Relaxed structures from a DFT study of the gas-phase insertion NbCl5 + SiCl2 → Nb(SiCl3)Cl4

They can include metastable forms and fragments. Learned potentials proposed many of the starting structures.

A free molecule (7 Cl, 1 Nb and 1 Si atoms, singlet), relaxed in ωB97X-D3(BJ):
9
pbc="F F F"
Nb 0.61 0.869 0.583
Cl -0.295 2.673 1.552
Cl 0.134 -0.593 2.273
Cl 2.86 0.669 0.716
Cl 0.56 1.676 -1.554
Cl -2.121 -2.109 0.387
Si -0.859 -0.872 -0.613
Cl 0.928 -1.835 -0.985
Cl -1.816 -0.479 -2.36

The reactants' complex (7 Cl, 1 Nb and 1 Si atoms, singlet), relaxed in ωB97X-D3(BJ):
9
pbc="F F F"
Nb 0.995 -0.451 0.088
Cl 1.291 0.737 -1.858
Cl -1.301 -0.922 -0.893
Cl 2.841 0.349 1.081
Cl 1.764 -2.387 -0.747
Cl 0.119 -1.376 1.982
Cl -3.513 1.107 0.411
Si -1.894 1.333 -0.874
Cl -0.302 1.61 0.809
